Relaxed surfaces of Ba2RuO3 (Immm)

Miller indices refer to the conventional cell with roughly a = 3.9 Å, b = 4.0 Å, c = 13.5 Å. A slab's termination, or an adsorbate's site, needn't be the most stable one. Unless it was free, the lattice is the bulk crystal's, which may come from another functional.

A (001) slab with H added as an adsorbate (8 Ba, 1 H, 12 O and 4 Ru atoms, net moment 0.1 μB), relaxed in RPBE with the first 16 atoms held:
25
Lattice="5.6698 0 0 0.2756 5.6634 0 0 0 26.881" pbc="T T F"
O 0 0 6.687
O 2.973 2.832 6.687
Ba 2.835 0 6.781
Ba 0.138 2.832 6.781
Ru 0 0 8.764
O 4.321 1.416 8.761
Ru 2.973 2.832 8.764
O 1.624 4.248 8.761
Ba 2.835 0 10.77
Ba 0.138 2.832 10.77
O 0 0 10.881
O 2.973 2.832 10.881
O 2.835 0 13.5
O 0.138 2.832 13.5
Ba 0 0 13.611
Ba 2.973 2.832 13.611
Ru 5.805 2.83 15.507
O 1.477 1.418 15.691
O 4.461 4.238 15.69
Ru 3.104 5.657 15.674
Ba 2.966 2.827 17.622
Ba 5.943 5.659 17.622
O 3.088 5.641 17.788
O 5.797 2.813 18.468
H 5.798 2.841 19.441

A (001) slab (8 Ba, 12 O and 4 Ru atoms), relaxed in RPBE with the first 16 atoms held:
24
Lattice="5.6698 0 0 0.2756 5.6634 0 0 0 26.881" pbc="T T F"
O 0 0 6.687
O 2.973 2.832 6.687
Ba 2.835 0 6.781
Ba 0.138 2.832 6.781
Ru 0 0 8.764
O 4.321 1.416 8.761
Ru 2.973 2.832 8.764
O 1.624 4.248 8.761
Ba 2.835 0 10.77
Ba 0.138 2.832 10.77
O 0 0 10.881
O 2.973 2.832 10.881
O 2.835 0 13.5
O 0.138 2.832 13.5
Ba 0 0 13.611
Ba 2.973 2.832 13.611
Ru 2.835 0 15.613
O 1.484 1.419 15.62
Ru 0.138 2.832 15.621
O 4.461 4.245 15.62
Ba 0 0.001 17.598
Ba 2.972 2.832 17.598
O 2.835 0 17.684
O 0.138 2.831 17.699
